Relaxed surfaces of Ta2O5 (C2/m)

Miller indices refer to the conventional cell with roughly a = 13.0 Å, b = 3.8 Å, c = 3.9 Å, beta = 90.3°. A slab's termination, or an adsorbate's site, needn't be the most stable one. Unless it was free, the lattice is the bulk crystal's, which may come from another functional.

A (311) slab (25 O and 10 Ta atoms), relaxed in r2SCAN:
35
Lattice="5.4544 0 0 -1.4355 7.6948 0 0 0 28.5153" pbc="T T F"
O 4.447 0.423 7.287
Ta 4.029 0.523 8.95
O 1.058 7.187 9.374
O 3.753 2.348 9.514
O -0.193 4.772 9.828
O 3.9 7.383 9.997
Ta -0.017 6.481 10.741
Ta 4.307 3.519 10.885
O 0.098 2.632 11.801
O 4.067 5.332 11.904
O 1.372 5.77 11.939
O 1.496 0.342 12.045
O 2.705 3.216 12.049
Ta 1.582 1.878 13.048
Ta 2.612 5.082 13.179
O 1.305 3.913 14.089
O 2.967 1.376 14.157
O 2.758 6.632 14.258
O 0.191 1.655 14.427
O 3.984 4.192 14.359
Ta 4.339 0.487 15.336
Ta -0.085 3.691 15.467
O 4.246 2.353 16.466
O 0.001 5.227 16.47
O 2.884 0.236 16.611
O -1.311 7.493 16.577
O 1.398 2.936 16.714
Ta 2.644 2.049 17.63
Ta 0.078 6.782 17.775
O 1.615 5.881 18.518
O 1.689 0.797 18.687
O 3.197 3.221 19.001
O -0.998 6.076 19.141
Ta 2.922 5.045 19.566
O 2.504 5.146 21.229

A (110) slab (20 O and 8 Ta atoms), relaxed in r2SCAN:
28
Lattice="3.8773 0 0 -0.0399 6.7768 0 0 0 28.2549" pbc="T T F"
O 0.018 1.809 7.542
O 1.929 3.822 7.65
Ta 3.81 3.676 8.088
O -0.001 5.635 8.446
Ta 0.044 0.619 9.037
O 1.96 0.741 9.214
O 3.831 3.078 9.816
O -0.003 0.729 11.103
O 1.875 2.756 11.723
Ta 3.728 2.782 11.813
O 3.836 4.608 12.34
Ta 0.057 6.453 12.771
O 1.917 6.491 12.819
O 3.841 1.757 13.47
O 3.833 6.368 14.785
O 1.881 1.634 15.435
Ta 3.74 1.671 15.484
O 3.839 3.517 15.915
Ta 0.07 5.342 16.442
O 1.922 5.368 16.532
O 3.84 0.618 17.152
O 3.844 5.047 18.439
O 1.877 0.606 19.04
Ta 3.793 0.728 19.218
O 3.798 2.49 19.809
Ta -0.012 4.448 20.167
O 1.868 4.302 20.605
O 3.779 6.315 20.712

A (100) slab (10 O and 4 Ta atoms), relaxed in r2SCAN:
14
Lattice="3.8362 0 0 0 3.8773 0 0 0 26.2137" pbc="T T F"
O 1.918 1.922 7.638
O 0 3.869 7.613
Ta 1.918 3.828 7.982
O 1.918 3.838 9.859
Ta 1.918 0.057 11.755
O 1.918 1.914 11.791
O 0 3.828 12.272
O 1.918 3.807 13.941
O 0 1.843 14.423
Ta 0 3.7 14.459
O 0 3.797 16.355
Ta 0 3.807 18.231
O 0 1.836 18.575
O 1.918 3.766 18.601

A (010) slab (30 O and 12 Ta atoms), relaxed in r2SCAN with the first 14 atoms held:
42
Lattice="3.8773 0 0 -0.0798 12.9994 0 0 0 24.4906" pbc="T T F"
O 0 0 11.286
Ta 0.099 1.897 11.286
O 1.957 1.939 11.286
O 3.846 4.093 11.286
O -0.048 8.907 11.286
O 1.841 11.06 11.286
Ta 3.699 11.103 11.286
O -0.008 2.407 13.204
O 1.88 4.56 13.204
Ta 3.738 4.603 13.204
O -0.04 6.5 13.204
Ta 0.059 8.397 13.204
O 1.917 8.439 13.204
O 3.806 10.592 13.204
O 1.928 1.951 7.01
O 1.869 11.049 7.01
O 0 0 7.459
Ta 0.032 1.953 7.489
O 3.843 3.926 7.488
O -0.046 9.074 7.488
Ta 3.766 11.046 7.489
O -0.04 6.5 9.18
O 0.002 2.217 9.325
Ta 3.81 4.609 9.266
Ta -0.012 8.39 9.266
O 3.796 10.783 9.325
O 1.9 4.488 9.399
O 1.898 8.512 9.399
O 1.938 2.012 15.091
O 1.86 10.987 15.091
Ta 0.028 1.891 15.225
O 3.836 4.283 15.165
O -0.038 8.717 15.165
Ta 3.77 11.109 15.225
O 0 0 15.311
O -0.006 2.574 17.002
Ta 3.806 4.546 17.001
O -0.04 6.5 17.032
Ta -0.008 8.453 17.001
O 3.803 10.425 17.002
O 1.909 4.549 17.481
O 1.888 8.45 17.481
